Relaxed surfaces of NbW2Mo2As4 (P4/m)

Miller indices refer to the conventional cell with roughly a = 9.7 Å, c = 3.3 Å. A slab's termination, or an adsorbate's site, needn't be the most stable one. Unless it was free, the lattice is the bulk crystal's, which may come from another functional.

A (110) slab (16 As, 8 Mo, 4 Nb and 8 W atoms), relaxed in RPBE:
36
Lattice="3.3177 0 0 0 13.8742 0 0 0 26.4833" pbc="T T F"
As 1.659 1.55 7.322
As 0 8.456 7.315
Mo 1.659 6.472 7.733
W 0 13.426 7.759
As 0 4.544 8.105
As 1.659 11.476 8.058
Mo 1.659 9.249 9.245
W 0 2.295 9.281
Nb 0 6.961 9.744
Nb 1.659 0.026 9.785
Mo 1.659 4.649 10.291
W 0 11.602 10.267
As 0 9.305 11.32
As 1.659 2.38 11.382
W 0 0.509 12.088
As 0 5.365 12.104
Mo 1.659 7.469 12.083
As 1.659 12.254 12.123
As 0 1.572 14.38
W 0 6.428 14.396
As 1.659 8.558 14.361
Mo 1.659 13.342 14.4
As 1.659 4.557 15.101
As 0 11.506 15.163
Mo 1.659 2.288 16.193
W 0 9.21 16.216
Nb 1.659 6.911 16.698
Nb 0 13.85 16.739
W 0 4.642 17.202
Mo 1.659 11.562 17.238
As 0 2.393 18.378
As 1.659 9.335 18.425
W 0 7.385 18.724
Mo 1.659 0.465 18.751
As 1.659 5.387 19.161
As 0 12.355 19.168

A (110) slab with H added as an adsorbate (32 As, 1 H, 16 Mo, 8 Nb and 16 W atoms), relaxed in RPBE with the first 36 atoms held:
73
Lattice="6.6354 0 0 0 13.8742 0 0 0 26.4833" pbc="T T F"
As 1.659 1.55 6.072
As 4.977 1.55 6.072
As 0 8.456 6.065
As 3.318 8.456 6.065
Mo 1.659 6.472 6.483
Mo 4.977 6.472 6.483
W 0 13.426 6.509
W 3.318 13.426 6.509
As 1.659 11.476 6.808
As 4.977 11.476 6.808
As 0 4.544 6.855
As 3.318 4.544 6.855
W 0 2.295 8.031
W 3.318 2.295 8.031
Mo 1.659 9.249 7.995
Mo 4.977 9.249 7.995
Nb 1.659 0.026 8.535
Nb 4.977 0.026 8.535
Nb 0 6.961 8.494
Nb 3.318 6.961 8.494
Mo 1.659 4.649 9.041
Mo 4.977 4.649 9.041
W 0 11.602 9.017
W 3.318 11.602 9.017
As 1.659 2.38 10.132
As 4.977 2.38 10.132
As 0 9.305 10.07
As 3.318 9.305 10.07
W 0 0.509 10.838
W 3.318 0.509 10.838
Mo 1.659 7.469 10.833
Mo 4.977 7.469 10.833
As 0 5.365 10.854
As 3.318 5.365 10.854
As 1.659 12.254 10.873
As 4.977 12.254 10.873
As -0.001 1.563 13.13
As 3.317 1.558 13.136
As 1.661 8.548 13.106
As 4.974 8.548 13.107
W 0 6.424 13.155
W 3.318 6.415 13.156
Mo 1.657 13.328 13.152
Mo 4.977 13.328 13.152
As 1.662 4.545 13.855
As 4.973 4.545 13.854
As 3.317 11.494 13.912
As 6.635 11.49 13.915
Mo 1.652 2.274 14.946
Mo 4.982 2.274 14.946
W 0 9.186 14.967
W 3.318 9.195 14.971
Nb 1.662 6.901 15.443
Nb 4.973 6.901 15.443
Nb 3.317 13.834 15.492
Nb 6.635 13.839 15.491
W 0 4.622 15.927
W 3.318 4.633 15.981
Mo 1.657 11.546 15.991
Mo 4.977 11.546 15.99
As -0.001 2.385 17.137
As 3.317 2.375 17.129
As 1.652 9.309 17.155
As 4.983 9.309 17.155
Mo 1.657 0.453 17.501
Mo 4.977 0.453 17.501
W 3.318 7.376 17.457
W 0 7.382 17.605
As 1.652 5.375 17.901
As 4.984 5.376 17.901
As 3.317 12.339 17.919
As 6.635 12.336 17.916
H 0 8.1 19.199

A (110) slab with H added as an adsorbate (32 As, 1 H, 16 Mo, 8 Nb and 16 W atoms), relaxed in RPBE with the first 36 atoms held:
73
Lattice="6.6354 0 0 0 13.8742 0 0 0 26.4833" pbc="T T F"
As 1.659 1.55 6.072
As 4.977 1.55 6.072
As 0 8.456 6.065
As 3.318 8.456 6.065
Mo 1.659 6.472 6.483
Mo 4.977 6.472 6.483
W 0 13.426 6.509
W 3.318 13.426 6.509
As 1.659 11.476 6.808
As 4.977 11.476 6.808
As 0 4.544 6.855
As 3.318 4.544 6.855
W 0 2.295 8.031
W 3.318 2.295 8.031
Mo 1.659 9.249 7.995
Mo 4.977 9.249 7.995
Nb 1.659 0.026 8.535
Nb 4.977 0.026 8.535
Nb 0 6.961 8.494
Nb 3.318 6.961 8.494
Mo 1.659 4.649 9.041
Mo 4.977 4.649 9.041
W 0 11.602 9.017
W 3.318 11.602 9.017
As 1.659 2.38 10.132
As 4.977 2.38 10.132
As 0 9.305 10.07
As 3.318 9.305 10.07
W 0 0.509 10.838
W 3.318 0.509 10.838
Mo 1.659 7.469 10.833
Mo 4.977 7.469 10.833
As 0 5.365 10.854
As 3.318 5.365 10.854
As 1.659 12.254 10.873
As 4.977 12.254 10.873
As 0.002 1.564 13.125
As 3.315 1.564 13.125
W 0.001 6.414 13.15
W 3.317 6.414 13.15
As 4.977 8.547 13.115
As 1.659 8.551 13.109
Mo 1.659 13.334 13.159
Mo 4.977 13.331 13.162
As 1.659 4.542 13.853
As 4.977 4.547 13.851
As 3.319 11.499 13.917
As 6.634 11.499 13.917
Mo 1.659 2.27 14.946
Mo 4.977 2.272 14.934
W 0.006 9.197 14.967
W 3.311 9.197 14.967
Nb 1.659 6.904 15.449
Nb 4.977 6.899 15.451
Nb 3.319 13.847 15.487
Nb 6.634 13.847 15.487
W 0.005 4.634 15.956
W 3.312 4.634 15.956
Mo 1.659 11.546 15.969
Mo 4.977 11.56 16.02
As 3.333 2.377 17.097
As 6.62 2.377 17.097
As 1.659 9.328 17.182
As 4.977 9.321 17.179
Mo 4.977 0.482 17.498
W 0 7.38 17.477
W 3.317 7.38 17.477
Mo 1.659 0.506 17.64
As 1.659 5.373 17.912
As 4.977 5.382 17.914
As 0.006 12.36 17.894
As 3.312 12.36 17.894
H 1.659 1.666 18.932

A (110) slab with S added as an adsorbate (32 As, 16 Mo, 8 Nb, 1 S and 16 W atoms), relaxed in RPBE with the first 36 atoms held:
73
Lattice="6.6354 0 0 0 13.8742 0 0 0 26.4833" pbc="T T F"
As 1.659 1.55 6.072
As 4.977 1.55 6.072
As 0 8.456 6.065
As 3.318 8.456 6.065
Mo 1.659 6.472 6.483
Mo 4.977 6.472 6.483
W 0 13.426 6.509
W 3.318 13.426 6.509
As 1.659 11.476 6.808
As 4.977 11.476 6.808
As 0 4.544 6.855
As 3.318 4.544 6.855
W 0 2.295 8.031
W 3.318 2.295 8.031
Mo 1.659 9.249 7.995
Mo 4.977 9.249 7.995
Nb 1.659 0.026 8.535
Nb 4.977 0.026 8.535
Nb 0 6.961 8.494
Nb 3.318 6.961 8.494
Mo 1.659 4.649 9.041
Mo 4.977 4.649 9.041
W 0 11.602 9.017
W 3.318 11.602 9.017
As 1.659 2.38 10.132
As 4.977 2.38 10.132
As 0 9.305 10.07
As 3.318 9.305 10.07
W 0 0.509 10.838
W 3.318 0.509 10.838
Mo 1.659 7.469 10.833
Mo 4.977 7.469 10.833
As 0 5.365 10.854
As 3.318 5.365 10.854
As 1.659 12.254 10.873
As 4.977 12.254 10.873
As 0 1.556 13.129
As 3.318 1.554 13.13
As 1.661 8.525 13.103
As 4.975 8.525 13.103
W 0 6.407 13.166
W 3.318 6.402 13.18
Mo 1.657 13.317 13.152
Mo 4.978 13.317 13.152
As 1.65 4.536 13.849
As 4.985 4.536 13.849
As 0 11.474 13.912
As 3.318 11.486 13.91
Mo 1.658 2.267 14.935
Mo 4.977 2.267 14.935
W 0 9.174 14.976
W 3.318 9.181 14.953
Nb 1.659 6.891 15.467
Nb 4.976 6.891 15.467
Nb 0 13.835 15.489
Nb 3.318 13.835 15.487
W 3.318 4.625 15.936
W 0 4.649 15.974
Mo 1.651 11.552 15.984
Mo 4.984 11.552 15.984
As 0 2.378 17.123
As 3.318 2.381 17.116
As 1.667 9.297 17.114
As 4.968 9.297 17.114
Mo 1.66 0.453 17.5
Mo 4.975 0.453 17.5
W 3.318 7.37 17.49
As 1.672 5.354 17.894
As 4.964 5.354 17.894
W 0 7.444 17.884
As 0 12.336 17.919
As 3.318 12.345 17.918
S 0 7.86 20.015

A (110) slab with S added as an adsorbate (32 As, 16 Mo, 8 Nb, 1 S and 16 W atoms), relaxed in RPBE with the first 36 atoms held:
73
Lattice="6.6354 0 0 0 13.8742 0 0 0 26.4833" pbc="T T F"
As 1.659 1.55 6.072
As 4.977 1.55 6.072
As 0 8.456 6.065
As 3.318 8.456 6.065
Mo 1.659 6.472 6.483
Mo 4.977 6.472 6.483
W 0 13.426 6.509
W 3.318 13.426 6.509
As 1.659 11.476 6.808
As 4.977 11.476 6.808
As 0 4.544 6.855
As 3.318 4.544 6.855
W 0 2.295 8.031
W 3.318 2.295 8.031
Mo 1.659 9.249 7.995
Mo 4.977 9.249 7.995
Nb 1.659 0.026 8.535
Nb 4.977 0.026 8.535
Nb 0 6.961 8.494
Nb 3.318 6.961 8.494
Mo 1.659 4.649 9.041
Mo 4.977 4.649 9.041
W 0 11.602 9.017
W 3.318 11.602 9.017
As 1.659 2.38 10.132
As 4.977 2.38 10.132
As 0 9.305 10.07
As 3.318 9.305 10.07
W 0 0.509 10.838
W 3.318 0.509 10.838
Mo 1.659 7.469 10.833
Mo 4.977 7.469 10.833
As 0 5.365 10.854
As 3.318 5.365 10.854
As 1.659 12.254 10.873
As 4.977 12.254 10.873
As 0.003 1.557 13.125
As 3.314 1.557 13.125
As 1.659 8.519 13.122
As 4.977 8.532 13.074
W 3.34 6.407 13.193
W 6.614 6.405 13.192
Mo 1.658 13.316 13.151
Mo 4.976 13.319 13.151
As 4.976 4.527 13.812
As 1.66 4.55 13.891
As 3.324 11.477 13.903
As 6.628 11.477 13.903
Mo 1.659 2.266 14.931
Mo 4.976 2.273 14.924
W 3.358 9.175 14.945
W 6.596 9.176 14.945
Nb 1.659 6.874 15.501
Nb 4.977 6.923 15.462
Nb 3.326 13.835 15.483
Nb 6.629 13.835 15.483
W 3.368 4.654 15.955
W 6.586 4.653 15.955
Mo 4.977 11.516 15.978
Mo 1.659 11.601 15.963
As 1.66 9.358 16.988
As 3.326 2.375 17.102
As 6.627 2.375 17.102
As 4.977 9.217 17.185
Mo 4.977 0.443 17.501
Mo 1.659 0.46 17.498
W 0.164 7.397 17.717
W 3.155 7.396 17.718
As 1.658 5.142 17.853
As 4.977 5.498 17.893
As 3.322 12.344 17.914
As 6.632 12.345 17.914
S 1.664 7.809 19.575

A (110) slab (32 As, 16 Mo, 8 Nb and 16 W atoms), relaxed in RPBE with the first 36 atoms held:
72
Lattice="6.6354 0 0 0 13.8742 0 0 0 26.4833" pbc="T T F"
As 1.659 1.55 6.072
As 4.977 1.55 6.072
As 0 8.456 6.065
As 3.318 8.456 6.065
Mo 1.659 6.472 6.483
Mo 4.977 6.472 6.483
W 0 13.426 6.509
W 3.318 13.426 6.509
As 1.659 11.476 6.808
As 4.977 11.476 6.808
As 0 4.544 6.855
As 3.318 4.544 6.855
W 0 2.295 8.031
W 3.318 2.295 8.031
Mo 1.659 9.249 7.995
Mo 4.977 9.249 7.995
Nb 1.659 0.026 8.535
Nb 4.977 0.026 8.535
Nb 0 6.961 8.494
Nb 3.318 6.961 8.494
Mo 1.659 4.649 9.041
Mo 4.977 4.649 9.041
W 0 11.602 9.017
W 3.318 11.602 9.017
As 1.659 2.38 10.132
As 4.977 2.38 10.132
As 0 9.305 10.07
As 3.318 9.305 10.07
W 0 0.509 10.838
W 3.318 0.509 10.838
Mo 1.659 7.469 10.833
Mo 4.977 7.469 10.833
As 0 5.365 10.854
As 3.318 5.365 10.854
As 1.659 12.254 10.873
As 4.977 12.254 10.873
As 0 1.563 13.132
As 3.318 1.563 13.132
W 0 6.418 13.147
W 3.318 6.418 13.147
As 1.659 8.549 13.112
As 4.976 8.549 13.112
Mo 1.659 13.33 13.151
Mo 4.977 13.33 13.151
As 1.66 4.546 13.849
As 4.976 4.546 13.849
As 0 11.496 13.914
As 3.318 11.497 13.915
Mo 1.658 2.278 14.945
Mo 4.977 2.278 14.945
W 0 9.199 14.97
W 3.318 9.199 14.97
Nb 1.659 6.899 15.447
Nb 4.977 6.899 15.447
Nb 0 13.84 15.491
Nb 3.318 13.839 15.491
W 0 4.631 15.948
W 3.318 4.632 15.95
Mo 1.658 11.552 15.99
Mo 4.977 11.552 15.99
As 0 2.384 17.13
As 3.318 2.384 17.131
As 1.658 9.326 17.18
As 4.977 9.326 17.18
Mo 1.659 0.458 17.502
Mo 4.976 0.458 17.502
W 0 7.376 17.472
W 3.318 7.376 17.471
As 1.658 5.375 17.91
As 4.977 5.375 17.91
As 0 12.346 17.921
As 3.318 12.346 17.92
